Relaxed structures: I4/mmm WSi2(001) on Im-3m Cs(110)

8 cells of WSi2(001) on 3 of Cs(110), with [010] along [001]; the film is strained by +2.0% and −3.9% in the plane and +0.4% along its normal. The learned potential PET-MAD placed the film on the substrate, for up to three pairs of terminations. DFT then relaxed up to 6 Å on each side of the interface, with the rest of the substrate held and the rest of the film rigid, and the same atoms of each slab alone.

The interface (9 Cs, 48 Si and 24 W atoms), relaxed in r2SCAN+rVV10:
81
Lattice="3.5568 5.0301 0 -12.4488 5.0301 0 0 0 35.84" pbc="T T F"
Cs -7.112 5.029 7.005
Cs -1.777 5.029 7.005
Cs -8.891 10.059 7.005
Cs -3.557 2.515 11.355
Cs 1.778 2.515 11.355
Cs -5.335 7.545 11.355
Cs -0.264 0.15 15.673
Cs -6.272 4.404 15.674
Cs -1.487 4.798 15.69
Si -1.056 2.55 18.459
Si -8.199 3.815 18.514
Si -3.746 4.455 18.459
Si 0.773 5.139 18.458
Si -10.781 5.777 18.511
Si -6.353 6.417 18.512
Si -1.917 7.036 18.46
Si -9.069 8.203 18.515
W -3.265 2.281 19.812
W 1.169 2.917 19.809
W -1.487 4.795 19.842
W -8.583 6.041 19.838
W -4.143 6.674 19.809
W -6.84 8.58 19.838
W -0.589 0.388 19.855
W -5.942 4.173 19.855
Si -1.043 2.595 21.079
Si -8.16 3.843 21.09
Si -3.71 4.481 21.077
Si 0.736 5.111 21.077
Si -10.819 5.749 21.09
Si -6.369 6.374 21.091
Si -1.93 6.996 21.078
Si -9.054 8.247 21.091
Si -0.598 0.396 22.399
Si -3.264 2.281 22.401
Si 1.178 2.913 22.403
Si -5.93 4.166 22.399
Si -1.486 4.796 22.392
Si -8.596 6.051 22.403
Si -4.149 6.679 22.403
Si -6.824 8.571 22.403
W -1.041 2.596 23.716
W -8.155 3.853 23.716
W -3.709 4.482 23.716
W 0.737 5.111 23.716
W -10.822 5.739 23.716
W -6.376 6.368 23.716
W -1.93 6.997 23.716
W -9.044 8.255 23.716
Si -0.595 0.393 25.015
Si -3.263 2.28 25.015
Si 1.183 2.909 25.015
Si -5.93 4.166 25.015
Si -1.484 4.795 25.015
Si -8.598 6.052 25.015
Si -4.152 6.681 25.015
Si -6.82 8.567 25.015
Si -1.039 2.592 26.323
Si -8.152 3.849 26.323
Si -3.706 4.478 26.323
Si 0.74 5.107 26.323
Si -10.82 5.736 26.323
Si -6.374 6.365 26.323
Si -1.928 6.993 26.323
Si -9.041 8.251 26.323
W -0.594 0.393 27.569
W -3.262 2.279 27.569
W 1.184 2.908 27.569
W -5.93 4.166 27.569
W -1.484 4.794 27.569
W -8.597 6.052 27.569
W -4.151 6.681 27.569
W -6.819 8.567 27.569
Si -1.035 2.595 28.881
Si -8.149 3.853 28.881
Si -3.702 4.482 28.881
Si 0.743 5.11 28.881
Si -10.816 5.739 28.881
Si -6.37 6.368 28.881
Si -1.924 6.997 28.881
Si -9.038 8.254 28.881

The strained slab of I4/mmm WSi2(001) alone (48 Si and 24 W atoms), relaxed in r2SCAN+rVV10:
72
Lattice="3.5568 5.0301 0 -12.4488 5.0301 0 0 0 24" pbc="T T F"
Si -1.04 2.595 6.812
Si -8.154 3.852 6.812
Si -3.708 4.481 6.813
Si 0.738 5.11 6.812
Si -10.822 5.739 6.812
Si -6.376 6.367 6.812
Si -1.93 6.996 6.812
Si -9.043 8.254 6.812
W -0.596 0.394 8.114
W -3.263 2.28 8.114
W 1.183 2.909 8.113
W -5.931 4.167 8.114
W -1.485 4.795 8.113
W -8.599 6.053 8.113
W -4.153 6.682 8.113
W -6.82 8.568 8.114
Si -1.04 2.595 9.374
Si -8.154 3.853 9.374
Si -3.708 4.481 9.374
Si 0.738 5.11 9.374
Si -10.822 5.739 9.374
Si -6.376 6.368 9.374
Si -1.93 6.996 9.374
Si -9.043 8.254 9.374
Si -0.596 0.395 10.685
Si -3.264 2.281 10.685
Si 1.182 2.91 10.685
Si -5.931 4.167 10.686
Si -1.485 4.796 10.685
Si -8.599 6.054 10.685
Si -4.153 6.682 10.685
Si -6.821 8.569 10.685
W -1.041 2.596 11.998
W -8.154 3.853 11.998
W -3.708 4.482 11.998
W 0.738 5.111 11.998
W -10.822 5.739 11.998
W -6.376 6.368 11.998
W -1.93 6.997 11.998
W -9.044 8.254 11.998
Si -0.595 0.393 13.297
Si -3.263 2.28 13.297
Si 1.183 2.908 13.297
Si -5.93 4.166 13.297
Si -1.484 4.795 13.297
Si -8.598 6.052 13.297
Si -4.152 6.681 13.297
Si -6.819 8.567 13.297
Si -1.038 2.592 14.606
Si -8.152 3.849 14.606
Si -3.706 4.478 14.606
Si 0.74 5.107 14.606
Si -10.82 5.736 14.606
Si -6.374 6.364 14.606
Si -1.928 6.993 14.606
Si -9.041 8.251 14.606
W -0.594 0.393 15.851
W -3.262 2.279 15.851
W 1.184 2.908 15.851
W -5.929 4.166 15.851
W -1.483 4.794 15.851
W -8.597 6.052 15.851
W -4.151 6.681 15.851
W -6.819 8.567 15.851
Si -1.035 2.595 17.163
Si -8.148 3.853 17.163
Si -3.702 4.482 17.163
Si 0.744 5.11 17.163
Si -10.816 5.739 17.163
Si -6.37 6.368 17.163
Si -1.924 6.997 17.163
Si -9.037 8.254 17.163
